Relaxed structures from a DFT study of P on Se's site in free-standing monolayer MoSSe (Janus 2H)

They can include metastable forms and reference structures, such as a clean host or a free molecule. Learned potentials proposed many of the starting structures, and made any amorphous part.

A slab (Mo36PS36Se35, charge -1), relaxed in HSE06:
108
Lattice="19.289 0 0 -9.6445 16.7047 0 0 0 19" pbc="T T F"
Se 3.172 1.858 7.893
Se 6.414 1.856 7.867
Se 9.644 1.856 7.859
Se 12.875 1.856 7.867
Se 16.118 1.858 7.893
Se -1.587 4.602 7.893
Se 1.588 4.602 7.893
Se 4.806 4.631 7.874
Se 8.032 4.638 7.861
Se 11.257 4.638 7.861
Se 14.483 4.631 7.874
Se -3.207 7.411 7.867
Se 0 7.413 7.87
Se 3.207 7.411 7.867
Se 6.426 7.421 7.861
Se 9.645 7.424 7.859
Se 12.864 7.421 7.861
Se -4.822 10.208 7.859
Se -1.607 10.205 7.859
Se 1.608 10.205 7.859
Se 4.823 10.208 7.859
Se 8.038 10.214 7.861
Se 11.251 10.214 7.861
Se -6.437 13.006 7.868
Se -3.218 12.995 7.859
Se 0 12.993 7.855
Se 3.218 12.994 7.858
Se 6.438 13.005 7.867
Se 9.645 13.011 7.874
Se -8.059 15.813 7.893
Se -4.833 15.783 7.87
Se -1.611 15.778 7.859
Se 1.611 15.778 7.858
Se 4.833 15.782 7.87
Se 8.062 15.813 7.893
P -0.001 1.856 8.002
Mo 8.035 2.781 9.542
Mo 11.254 2.781 9.541
Mo 6.426 5.566 9.545
Mo 9.645 5.566 9.54
Mo 12.863 5.566 9.545
Mo -4.819 8.352 9.542
Mo -1.605 8.355 9.546
Mo 1.606 8.355 9.546
Mo 4.819 8.352 9.542
Mo 8.036 8.353 9.54
Mo 11.253 8.353 9.54
Mo -6.428 11.139 9.542
Mo -3.213 11.137 9.539
Mo 0 11.138 9.538
Mo 3.214 11.137 9.539
Mo 6.429 11.139 9.542
Mo 9.645 11.141 9.545
Mo -4.819 13.921 9.546
Mo -1.606 13.92 9.538
Mo 1.606 13.92 9.538
Mo 4.82 13.921 9.546
Mo -3.214 16.702 9.546
Mo 0 16.703 9.539
Mo 3.214 16.701 9.546
Mo 0.001 0.027 9.601
Mo -1.584 2.771 9.601
Mo 1.584 2.771 9.601
Mo 4.816 2.781 9.56
Mo 14.473 2.78 9.559
Mo -3.209 5.565 9.559
Mo 0 5.575 9.568
Mo 3.209 5.565 9.559
Mo -8.037 13.928 9.559
Mo 8.038 13.927 9.559
Mo -6.424 16.702 9.568
Mo 6.425 16.701 9.567
S 3.226 1.843 11.091
S 16.063 1.842 11.09
S 0 1.856 11.145
S 6.433 1.852 11.063
S 9.645 1.853 11.055
S 12.856 1.852 11.062
S 4.822 4.64 11.068
S 8.037 4.638 11.056
S 11.252 4.638 11.056
S 14.467 4.64 11.067
S -1.601 4.658 11.09
S 1.601 4.657 11.09
S -3.213 7.43 11.063
S 0 7.439 11.07
S 3.214 7.43 11.063
S 6.428 7.425 11.056
S 9.645 7.424 11.054
S 12.861 7.425 11.056
S -4.82 10.209 11.055
S -1.606 10.214 11.056
S 1.607 10.214 11.056
S 4.821 10.21 11.055
S 8.036 10.209 11.056
S 11.254 10.209 11.056
S -6.424 12.991 11.063
S -3.21 12.991 11.056
S 0 12.993 11.054
S 3.21 12.991 11.056
S 6.425 12.991 11.063
S 9.645 12.993 11.068
S -8.019 15.774 11.091
S -4.81 15.77 11.07
S -1.604 15.774 11.056
S 1.604 15.773 11.056
S 4.811 15.769 11.069
S 8.02 15.773 11.09

A slab (Mo36PS36Se35, charge -2, net moment 1 μB), relaxed in r2SCAN+rVV10:
108
Lattice="19.4219 0 0 -9.7109 16.8198 0 0 0 19" pbc="T T F"
Se 3.198 1.87 7.883
Se 6.46 1.869 7.866
Se 9.711 1.87 7.859
Se 12.963 1.869 7.861
Se 16.228 1.871 7.877
Se -1.598 4.638 7.881
Se 1.601 4.636 7.884
Se 4.841 4.663 7.872
Se 8.088 4.671 7.862
Se 11.334 4.671 7.86
Se 14.582 4.664 7.868
Se -3.23 7.464 7.862
Se 0.001 7.466 7.865
Se 3.231 7.463 7.864
Se 6.471 7.471 7.863
Se 9.712 7.475 7.862
Se 12.952 7.472 7.862
Se -4.855 10.278 7.859
Se -1.618 10.276 7.858
Se 1.619 10.276 7.857
Se 4.857 10.277 7.859
Se 8.095 10.282 7.862
Se 11.33 10.283 7.863
Se -6.48 13.093 7.865
Se -3.239 13.083 7.859
Se 0 13.082 7.855
Se 3.24 13.083 7.856
Se 6.483 13.092 7.862
Se 9.714 13.097 7.868
Se -8.11 15.919 7.885
Se -4.863 15.89 7.866
Se -1.621 15.887 7.858
Se 1.621 15.887 7.855
Se 4.865 15.889 7.86
Se 8.118 15.919 7.881
P 0.001 1.869 7.988
Mo 9.712 -0.001 9.543
Mo 8.09 2.801 9.549
Mo 11.334 2.801 9.546
Mo 9.712 5.604 9.547
Mo -4.85 8.407 9.546
Mo -1.618 8.41 9.55
Mo 4.852 8.408 9.547
Mo 8.093 8.409 9.55
Mo 11.331 8.409 9.549
Mo -6.471 11.216 9.549
Mo -3.235 11.213 9.546
Mo 0.001 11.214 9.542
Mo 3.237 11.213 9.545
Mo 6.473 11.217 9.548
Mo 9.712 11.219 9.55
Mo -4.853 14.017 9.55
Mo -1.616 14.016 9.545
Mo 1.619 14.016 9.543
Mo 4.856 14.017 9.545
Mo 3.239 16.817 9.546
Mo 0.003 0.034 9.591
Mo 3.244 0 9.568
Mo 16.182 -0.001 9.56
Mo -1.59 2.787 9.59
Mo 1.592 2.786 9.593
Mo 4.847 2.798 9.561
Mo 14.578 2.797 9.554
Mo -3.227 5.603 9.558
Mo 0.001 5.611 9.564
Mo 3.228 5.603 9.562
Mo 6.47 5.603 9.553
Mo 12.953 5.602 9.55
Mo 1.619 8.41 9.55
Mo -8.092 14.024 9.561
Mo 8.095 14.024 9.558
Mo -3.237 16.818 9.551
S 0 1.868 11.145
S 3.245 1.857 11.095
S 6.475 1.866 11.072
S 9.713 1.866 11.064
S 12.951 1.865 11.067
S 16.179 1.856 11.088
S -1.61 4.684 11.09
S 1.61 4.684 11.091
S 4.852 4.669 11.076
S 8.094 4.67 11.068
S 11.331 4.669 11.066
S 14.572 4.667 11.071
S -3.234 7.478 11.071
S 0 7.485 11.075
S 3.236 7.479 11.072
S 6.471 7.476 11.068
S 9.712 7.473 11.067
S 12.953 7.474 11.067
S -4.852 10.276 11.066
S -1.615 10.282 11.066
S 1.618 10.283 11.065
S 4.854 10.278 11.065
S 8.093 10.282 11.067
S 11.331 10.281 11.067
S -6.468 13.083 11.072
S -3.233 13.081 11.066
S 0.002 13.081 11.063
S 3.237 13.083 11.063
S 6.471 13.085 11.069
S 9.711 13.084 11.076
S -8.078 15.886 11.09
S -4.845 15.879 11.078
S -1.613 15.884 11.066
S 1.617 15.884 11.063
S 4.849 15.879 11.071
S 8.08 15.887 11.087

A slab (Mo36PS36Se35, charge +1, net moment 2 μB), relaxed in HSE06:
108
Lattice="19.289 0 0 -9.6445 16.7047 0 0 0 19" pbc="T T F"
Se 3.205 1.848 7.888
Se 16.084 1.848 7.887
Se 6.425 1.855 7.868
Se 9.645 1.858 7.861
Se 12.865 1.856 7.869
Se -1.595 4.632 7.889
Se 1.595 4.631 7.89
Se 4.815 4.637 7.874
Se 8.036 4.64 7.863
Se 11.253 4.64 7.863
Se 14.474 4.637 7.874
Se -3.214 7.42 7.867
Se 0 7.429 7.866
Se 3.215 7.42 7.867
Se 6.428 7.421 7.863
Se 9.644 7.426 7.861
Se 12.861 7.422 7.863
Se -4.824 10.209 7.861
Se -1.606 10.208 7.86
Se 1.607 10.208 7.86
Se 4.824 10.21 7.861
Se 8.04 10.21 7.863
Se 11.249 10.21 7.863
Se -6.431 12.995 7.868
Se -3.216 12.991 7.861
Se 0 12.994 7.859
Se 3.217 12.992 7.861
Se 6.431 12.995 7.867
Se 9.644 13.003 7.876
Se -8.04 15.79 7.89
Se -4.821 15.777 7.87
Se -1.606 15.776 7.86
Se 1.606 15.776 7.86
Se 4.821 15.777 7.87
Se 8.041 15.79 7.89
P -0.001 1.86 8.154
Mo 9.645 0.002 9.544
Mo 8.037 2.784 9.546
Mo 11.252 2.783 9.546
Mo 6.431 5.565 9.549
Mo 9.645 5.571 9.545
Mo 12.858 5.566 9.549
Mo -4.823 8.356 9.546
Mo -1.61 8.356 9.548
Mo 1.61 8.355 9.548
Mo 4.823 8.356 9.546
Mo 8.035 8.351 9.545
Mo 11.254 8.351 9.545
Mo -3.212 11.135 9.544
Mo 0 11.141 9.543
Mo 3.213 11.135 9.544
Mo 6.431 11.134 9.546
Mo 9.645 11.139 9.55
Mo 12.858 11.134 9.546
Mo -4.818 13.919 9.549
Mo -1.608 13.919 9.543
Mo 1.608 13.919 9.543
Mo 4.819 13.919 9.549
Mo -3.207 16.7 9.549
Mo 3.207 16.701 9.549
Mo 1.615 2.781 9.597
Mo 4.823 2.782 9.561
Mo 14.467 2.782 9.561
Mo 17.674 2.783 9.597
Mo -3.21 5.57 9.56
Mo 0 5.589 9.564
Mo 3.21 5.571 9.561
Mo -8.028 13.921 9.562
Mo 8.029 13.921 9.562
Mo -9.643 16.702 9.599
Mo -6.421 16.698 9.566
Mo 6.421 16.698 9.565
S 3.242 1.837 11.094
S 16.049 1.837 11.093
S 0 1.86 11.141
S 6.437 1.852 11.067
S 9.644 1.858 11.063
S 12.853 1.852 11.067
S 4.824 4.644 11.072
S 8.041 4.639 11.064
S 11.248 4.639 11.064
S 14.464 4.645 11.072
S -1.601 4.666 11.089
S 1.602 4.665 11.089
S -3.219 7.432 11.067
S 0 7.446 11.073
S 3.219 7.432 11.067
S 6.429 7.424 11.063
S 9.644 7.427 11.062
S 12.861 7.424 11.063
S -4.822 10.211 11.063
S -1.605 10.213 11.063
S 1.606 10.212 11.063
S 4.822 10.211 11.063
S 8.039 10.206 11.064
S 11.25 10.205 11.064
S -6.42 12.984 11.068
S -3.212 12.988 11.063
S 0 12.995 11.061
S 3.213 12.988 11.063
S 6.421 12.984 11.068
S 9.644 12.993 11.071
S -8.014 15.763 11.094
S -4.807 15.77 11.072
S -1.6 15.773 11.064
S 1.6 15.772 11.064
S 4.807 15.77 11.072
S 8.016 15.763 11.093

A slab (Mo36PS36Se35, net moment 1 μB), relaxed in HSE06:
108
Lattice="19.289 0 0 -9.6445 16.7047 0 0 0 19" pbc="T T F"
Se 3.202 1.85 7.891
Se 16.087 1.85 7.891
Se 6.425 1.856 7.869
Se 9.645 1.857 7.862
Se 12.864 1.856 7.869
Se -1.595 4.632 7.891
Se 1.596 4.632 7.891
Se 4.814 4.635 7.876
Se 8.035 4.64 7.864
Se 11.255 4.64 7.864
Se 14.475 4.635 7.876
Se -3.213 7.42 7.869
Se 0 7.426 7.87
Se 3.213 7.42 7.868
Se 6.429 7.422 7.864
Se 9.645 7.424 7.863
Se 12.861 7.422 7.864
Se -4.823 10.208 7.862
Se -1.608 10.208 7.861
Se 1.608 10.208 7.861
Se 4.824 10.208 7.862
Se 8.039 10.211 7.864
Se 11.25 10.211 7.864
Se -6.432 12.996 7.869
Se -3.215 12.992 7.861
Se 0 12.992 7.859
Se 3.215 12.992 7.861
Se 6.432 12.996 7.869
Se 9.645 13.002 7.876
Se -8.038 15.791 7.891
Se -4.821 15.776 7.87
Se -1.607 15.777 7.861
Se 1.608 15.777 7.861
Se 4.821 15.776 7.87
Se 8.038 15.791 7.891
P 0 1.856 8.16
Mo 9.645 -0.001 9.543
Mo 8.038 2.784 9.546
Mo 11.251 2.784 9.546
Mo 6.428 5.567 9.549
Mo 9.645 5.568 9.545
Mo 12.861 5.567 9.549
Mo -4.823 8.353 9.546
Mo -1.608 8.358 9.549
Mo 1.608 8.358 9.548
Mo 4.823 8.353 9.546
Mo 8.037 8.352 9.545
Mo 11.252 8.352 9.545
Mo -6.429 11.135 9.546
Mo -3.214 11.137 9.543
Mo 0 11.138 9.542
Mo 3.215 11.137 9.543
Mo 6.429 11.135 9.546
Mo 9.645 11.138 9.549
Mo -4.817 13.917 9.549
Mo -1.606 13.92 9.542
Mo 1.606 13.92 9.542
Mo 4.818 13.917 9.549
Mo -3.209 16.702 9.549
Mo 3.21 16.702 9.549
Mo 1.612 2.787 9.599
Mo 4.824 2.778 9.562
Mo 14.465 2.778 9.562
Mo 17.677 2.787 9.599
Mo -3.21 5.572 9.562
Mo 0 5.582 9.566
Mo 3.211 5.572 9.561
Mo -8.031 13.922 9.562
Mo 8.032 13.922 9.562
Mo -6.417 16.697 9.567
Mo 6.418 16.698 9.567
Mo 9.645 16.699 9.599
S 3.238 1.839 11.091
S 16.051 1.839 11.091
S 0 1.856 11.141
S 6.439 1.853 11.066
S 9.645 1.855 11.061
S 12.85 1.853 11.066
S 4.824 4.641 11.07
S 8.039 4.64 11.062
S 11.251 4.64 11.062
S 14.466 4.641 11.07
S -1.604 4.669 11.091
S 1.604 4.669 11.091
S -3.216 7.434 11.066
S 0 7.444 11.071
S 3.217 7.434 11.066
S 6.431 7.425 11.062
S 9.645 7.424 11.061
S 12.859 7.425 11.062
S -4.821 10.209 11.061
S -1.607 10.214 11.061
S 1.608 10.214 11.061
S 4.821 10.209 11.06
S 8.037 10.207 11.062
S 11.253 10.207 11.062
S -6.422 12.986 11.066
S -3.209 12.989 11.061
S 0 12.992 11.059
S 3.21 12.989 11.061
S 6.422 12.986 11.066
S 9.645 12.991 11.07
S -8.01 15.765 11.091
S -4.805 15.767 11.071
S -1.602 15.773 11.061
S 1.602 15.773 11.061
S 4.806 15.767 11.071
S 8.011 15.765 11.091

A slab (Mo36PS36Se35, charge -1), relaxed in HSE06:
108
Lattice="19.289 0 0 -9.6445 16.7047 0 0 0 19" pbc="T T F"
Se 3.171 1.858 7.894
Se 6.413 1.856 7.865
Se 9.645 1.856 7.857
Se 12.877 1.856 7.867
Se 16.118 1.858 7.895
Se -1.587 4.601 7.895
Se 1.587 4.601 7.894
Se 4.805 4.63 7.873
Se 8.032 4.638 7.858
Se 11.258 4.638 7.859
Se 14.484 4.63 7.874
Se -3.206 7.409 7.866
Se 0 7.411 7.87
Se 3.207 7.409 7.866
Se 6.425 7.42 7.859
Se 9.645 7.424 7.856
Se 12.864 7.42 7.859
Se -4.822 10.208 7.857
Se -1.607 10.204 7.856
Se 1.607 10.204 7.856
Se 4.823 10.208 7.857
Se 8.038 10.215 7.859
Se 11.251 10.214 7.859
Se -6.438 13.007 7.866
Se -3.218 12.994 7.856
Se 0 12.992 7.852
Se 3.219 12.995 7.856
Se 6.438 13.007 7.866
Se 9.644 13.012 7.873
Se -8.061 15.814 7.894
Se -4.833 15.783 7.869
Se -1.611 15.779 7.856
Se 1.612 15.779 7.856
Se 4.834 15.783 7.87
Se 8.061 15.814 7.895
P 0 1.856 8.005
Mo 8.035 2.781 9.539
Mo 11.254 2.781 9.54
Mo 6.426 5.566 9.542
Mo 9.645 5.567 9.537
Mo 12.863 5.566 9.543
Mo -4.819 8.352 9.54
Mo -1.605 8.355 9.545
Mo 1.606 8.355 9.545
Mo 4.819 8.352 9.539
Mo 8.036 8.353 9.536
Mo 11.253 8.353 9.537
Mo -6.428 11.139 9.539
Mo -3.213 11.137 9.536
Mo 0 11.138 9.535
Mo 3.213 11.137 9.536
Mo 6.429 11.139 9.539
Mo 9.645 11.141 9.543
Mo -4.819 13.921 9.544
Mo -1.606 13.92 9.535
Mo 1.606 13.92 9.535
Mo 4.819 13.921 9.545
Mo -3.214 16.702 9.544
Mo 0 16.703 9.536
Mo 3.214 16.702 9.545
Mo 0 0.027 9.604
Mo -1.583 2.77 9.604
Mo 1.584 2.77 9.603
Mo 4.816 2.78 9.559
Mo 14.473 2.78 9.56
Mo -3.208 5.564 9.56
Mo 0 5.574 9.569
Mo 3.209 5.564 9.559
Mo -8.037 13.928 9.559
Mo 8.037 13.928 9.56
Mo -6.424 16.701 9.568
Mo 6.424 16.702 9.569
S 3.228 1.842 11.091
S 16.062 1.842 11.092
S 0.001 1.856 11.148
S 6.434 1.852 11.061
S 9.644 1.853 11.052
S 12.855 1.852 11.062
S 4.823 4.64 11.067
S 8.038 4.638 11.053
S 11.251 4.638 11.054
S 14.467 4.64 11.068
S -1.601 4.658 11.092
S 1.602 4.658 11.091
S -3.213 7.43 11.062
S 0 7.44 11.069
S 3.214 7.43 11.061
S 6.429 7.425 11.053
S 9.645 7.424 11.051
S 12.861 7.426 11.054
S -4.82 10.21 11.052
S -1.606 10.214 11.054
S 1.606 10.214 11.054
S 4.82 10.209 11.053
S 8.036 10.209 11.054
S 11.254 10.209 11.053
S -6.423 12.991 11.061
S -3.209 12.991 11.053
S 0 12.992 11.05
S 3.209 12.99 11.054
S 6.424 12.99 11.062
S 9.645 12.992 11.067
S -8.018 15.773 11.091
S -4.809 15.769 11.068
S -1.603 15.773 11.053
S 1.603 15.773 11.054
S 4.809 15.769 11.069
S 8.019 15.773 11.092

A slab (Mo36PS36Se35, charge +1), relaxed in rev-vdW-DF2:
108
Lattice="19.416 0 0 -9.708 16.8147 0 0 0 19" pbc="T T F"
Se 6.466 1.869 7.846
Se 9.708 1.87 7.831
Se 12.95 1.87 7.847
Se 8.086 4.671 7.836
Se 11.33 4.671 7.837
Se -3.235 7.467 7.847
Se -0.001 7.476 7.845
Se 3.234 7.468 7.845
Se 6.471 7.469 7.836
Se 9.708 7.473 7.834
Se 12.945 7.469 7.837
Se -4.856 10.274 7.831
Se -1.62 10.276 7.829
Se 1.619 10.276 7.829
Se 4.855 10.275 7.83
Se 8.092 10.278 7.836
Se 11.324 10.278 7.836
Se -6.476 13.082 7.846
Se -3.236 13.077 7.829
Se 0 13.078 7.825
Se 3.236 13.077 7.829
Se 6.476 13.083 7.845
Se -4.852 15.878 7.845
Se -1.617 15.881 7.829
Se 1.617 15.882 7.83
Se 4.85 15.879 7.845
Se 3.217 1.864 7.879
Se 16.199 1.864 7.881
Se -1.606 4.656 7.88
Se 1.604 4.656 7.879
Se 4.842 4.664 7.856
Se 14.572 4.664 7.857
Se 9.708 13.091 7.856
Se -8.096 15.898 7.88
Se 8.096 15.9 7.88
P -0.001 1.868 8.101
Mo 8.094 2.803 9.544
Mo 11.321 2.802 9.545
Mo 6.47 5.604 9.549
Mo 9.708 5.605 9.542
Mo -4.857 8.411 9.545
Mo -1.619 8.417 9.547
Mo 1.618 8.417 9.547
Mo 4.857 8.411 9.543
Mo 8.09 8.407 9.541
Mo 11.325 8.407 9.542
Mo -6.47 11.206 9.544
Mo -3.235 11.21 9.538
Mo 0 11.213 9.534
Mo 3.234 11.211 9.536
Mo 6.47 11.205 9.543
Mo 9.708 11.211 9.549
Mo -4.845 14.007 9.547
Mo -1.615 14.011 9.535
Mo 1.615 14.01 9.535
Mo 4.845 14.007 9.547
Mo -3.228 16.809 9.547
Mo 0 16.813 9.538
Mo 3.227 16.81 9.548
Mo 0.001 0.014 9.614
Mo -1.607 2.796 9.615
Mo 1.604 2.794 9.613
Mo 4.858 2.797 9.57
Mo 14.559 2.797 9.572
Mo -3.234 5.61 9.571
Mo 0 5.626 9.573
Mo 3.232 5.611 9.569
Mo 12.944 5.604 9.55
Mo -8.084 14.011 9.57
Mo 8.083 14.013 9.57
Mo -6.454 16.804 9.573
Mo 6.453 16.803 9.574
S 16.156 1.85 11.104
S 3.259 1.85 11.103
S 6.488 1.861 11.076
S 9.707 1.864 11.073
S 12.927 1.862 11.077
S -1.614 4.7 11.104
S 1.614 4.699 11.102
S 4.861 4.675 11.087
S 8.094 4.671 11.075
S 11.321 4.671 11.076
S 14.554 4.675 11.089
S -3.239 7.491 11.077
S 0 7.502 11.084
S 3.238 7.491 11.075
S 6.474 7.477 11.075
S 9.707 7.473 11.073
S 12.941 7.477 11.076
S -4.851 10.278 11.073
S -1.617 10.288 11.072
S 1.617 10.288 11.072
S 4.85 10.277 11.072
S 8.088 10.272 11.075
S 11.327 10.271 11.075
S -6.458 13.067 11.076
S -3.225 13.073 11.073
S 0 13.078 11.067
S 3.224 13.073 11.072
S 6.458 13.067 11.076
S 9.708 13.069 11.087
S -8.062 15.869 11.103
S -4.829 15.866 11.085
S -1.608 15.873 11.073
S 1.608 15.873 11.073
S 4.828 15.866 11.085
S 8.062 15.87 11.103
S -0.001 1.868 11.175

A slab (Mo36PS36Se35, net moment 1 μB), relaxed in rev-vdW-DF2:
108
Lattice="19.416 0 0 -9.708 16.8147 0 0 0 19" pbc="T T F"
Se 6.465 1.869 7.847
Se 9.708 1.87 7.837
Se 12.951 1.869 7.846
Se 8.086 4.671 7.841
Se 11.329 4.671 7.84
Se -3.233 7.467 7.847
Se 0 7.474 7.847
Se 3.233 7.467 7.847
Se 6.47 7.47 7.841
Se 9.708 7.473 7.839
Se 12.946 7.47 7.841
Se -4.855 10.275 7.837
Se -1.619 10.275 7.836
Se 1.619 10.275 7.836
Se 4.855 10.275 7.837
Se 8.092 10.279 7.841
Se 11.324 10.279 7.841
Se -6.476 13.084 7.847
Se -3.237 13.078 7.836
Se 0 13.078 7.834
Se 3.237 13.077 7.836
Se 6.476 13.083 7.846
Se -4.853 15.88 7.847
Se -1.618 15.881 7.836
Se 1.618 15.881 7.835
Se 4.853 15.88 7.846
Se 3.216 1.864 7.874
Se 16.2 1.864 7.872
Se -1.604 4.656 7.873
Se 1.604 4.655 7.874
Se 4.843 4.664 7.856
Se 14.573 4.665 7.855
Se 9.708 13.091 7.855
Se -8.096 15.9 7.874
Se 8.097 15.9 7.873
P 0 1.868 8.083
Mo 9.708 -0.001 9.543
Mo 8.092 2.802 9.547
Mo 11.324 2.802 9.546
Mo 9.708 5.605 9.546
Mo -4.855 8.409 9.547
Mo -1.618 8.414 9.55
Mo 1.618 8.414 9.55
Mo 4.855 8.409 9.547
Mo 8.09 8.408 9.546
Mo 11.326 8.407 9.546
Mo -6.471 11.208 9.547
Mo -3.235 11.21 9.543
Mo 0 11.212 9.542
Mo 3.235 11.21 9.543
Mo 6.471 11.208 9.547
Mo -1.616 14.011 9.542
Mo 1.616 14.011 9.541
Mo 4.848 14.009 9.549
Mo -3.23 16.811 9.55
Mo 3.23 16.811 9.549
Mo 0 0.012 9.604
Mo -1.608 2.797 9.603
Mo 1.607 2.796 9.604
Mo 4.855 2.797 9.567
Mo 14.561 2.797 9.565
Mo -3.232 5.608 9.566
Mo 0 5.622 9.57
Mo 3.231 5.608 9.567
Mo 6.47 5.604 9.551
Mo 12.946 5.604 9.551
Mo 9.708 11.212 9.551
Mo -8.085 14.014 9.566
Mo -4.848 14.009 9.55
Mo 8.085 14.015 9.566
Mo -6.457 16.807 9.57
Mo 6.458 16.806 9.569
S 3.255 1.852 11.107
S 6.483 1.863 11.084
S 9.708 1.866 11.078
S 12.933 1.863 11.082
S 16.16 1.851 11.106
S -1.613 4.696 11.107
S 1.613 4.696 11.107
S 4.856 4.672 11.091
S 8.092 4.671 11.081
S 11.324 4.67 11.08
S 14.559 4.672 11.09
S -3.237 7.485 11.083
S 0 7.495 11.09
S 3.237 7.485 11.084
S 6.473 7.475 11.081
S 9.708 7.473 11.079
S 12.943 7.475 11.081
S -4.852 10.276 11.079
S -1.618 10.284 11.079
S 1.618 10.284 11.079
S 4.852 10.277 11.079
S 8.089 10.274 11.081
S 11.327 10.274 11.081
S -6.462 13.071 11.084
S -3.229 13.075 11.079
S 0 13.078 11.076
S 3.229 13.075 11.079
S 6.462 13.071 11.083
S 9.708 13.076 11.091
S -8.066 15.872 11.107
S -4.835 15.869 11.09
S -1.611 15.876 11.079
S 1.612 15.876 11.078
S 4.835 15.87 11.089
S 8.065 15.872 11.106
S -0.001 1.869 11.166

A slab (Mo36PS36Se35, charge -1), relaxed in rev-vdW-DF2:
108
Lattice="19.416 0 0 -9.708 16.8147 0 0 0 19" pbc="T T F"
Se 6.456 1.868 7.849
Se 9.707 1.868 7.841
Se 12.959 1.867 7.847
Se 8.084 4.668 7.844
Se 11.331 4.668 7.843
Se -3.228 7.461 7.847
Se 0 7.463 7.85
Se 3.228 7.46 7.848
Se 6.467 7.469 7.844
Se 9.708 7.473 7.842
Se 12.948 7.47 7.843
Se -4.854 10.276 7.841
Se -1.618 10.273 7.84
Se 1.618 10.273 7.84
Se 4.854 10.276 7.841
Se 8.091 10.281 7.843
Se 11.325 10.281 7.844
Se -6.479 13.092 7.849
Se -3.239 13.08 7.841
Se -0.001 13.078 7.837
Se 3.239 13.08 7.84
Se 6.48 13.091 7.847
Se -1.622 15.882 7.841
Se 1.62 15.882 7.84
Se 4.864 15.885 7.849
Se 3.194 1.87 7.872
Se 16.223 1.87 7.869
Se -1.598 4.635 7.87
Se 1.598 4.634 7.871
Se 4.838 4.662 7.855
Se 14.578 4.662 7.854
Se 9.709 13.097 7.855
Se -8.11 15.917 7.872
Se -4.864 15.887 7.851
Se 8.114 15.916 7.87
P -0.002 1.868 7.981
Mo 8.088 2.799 9.549
Mo 11.328 2.798 9.547
Mo 9.708 5.603 9.547
Mo -4.85 8.407 9.548
Mo 4.85 8.407 9.548
Mo 8.089 8.408 9.547
Mo 11.327 8.408 9.547
Mo -6.47 11.213 9.548
Mo -3.234 11.211 9.546
Mo 0 11.212 9.544
Mo 3.234 11.211 9.545
Mo 6.47 11.213 9.548
Mo -1.617 14.012 9.545
Mo 1.617 14.011 9.544
Mo 0 16.812 9.545
Mo 0.001 0.029 9.6
Mo -1.594 2.789 9.6
Mo 1.593 2.789 9.6
Mo 4.847 2.798 9.565
Mo 14.569 2.797 9.562
Mo -3.229 5.602 9.562
Mo -0.001 5.612 9.57
Mo 3.228 5.602 9.564
Mo 6.467 5.602 9.552
Mo 12.948 5.602 9.551
Mo -1.616 8.411 9.552
Mo 1.615 8.411 9.552
Mo 9.708 11.215 9.551
Mo -8.089 14.021 9.564
Mo -4.85 14.013 9.553
Mo 4.851 14.013 9.551
Mo 8.09 14.02 9.563
Mo -6.466 16.813 9.572
Mo -3.235 16.812 9.553
Mo 3.235 16.81 9.551
Mo 6.467 16.811 9.568
S 3.245 1.857 11.111
S 6.475 1.864 11.087
S 9.708 1.865 11.079
S 12.942 1.863 11.085
S 16.17 1.855 11.109
S -1.612 4.686 11.11
S 1.611 4.686 11.11
S 4.851 4.67 11.092
S 8.09 4.668 11.081
S 11.327 4.668 11.08
S 14.564 4.669 11.089
S -3.234 7.478 11.086
S 0 7.487 11.093
S 3.233 7.479 11.086
S 6.47 7.474 11.081
S 9.708 7.473 11.079
S 12.946 7.473 11.08
S -4.852 10.277 11.079
S -1.617 10.281 11.081
S 1.617 10.281 11.081
S 4.852 10.278 11.08
S 8.088 10.277 11.081
S 11.328 10.277 11.08
S -6.467 13.078 11.087
S -3.231 13.077 11.081
S 0 13.078 11.078
S 3.232 13.077 11.08
S 6.467 13.078 11.086
S 9.708 13.081 11.091
S -8.074 15.88 11.11
S -4.842 15.874 11.094
S -1.614 15.877 11.081
S 1.615 15.877 11.08
S 4.844 15.874 11.091
S 8.075 15.879 11.108
S 0 1.869 11.163
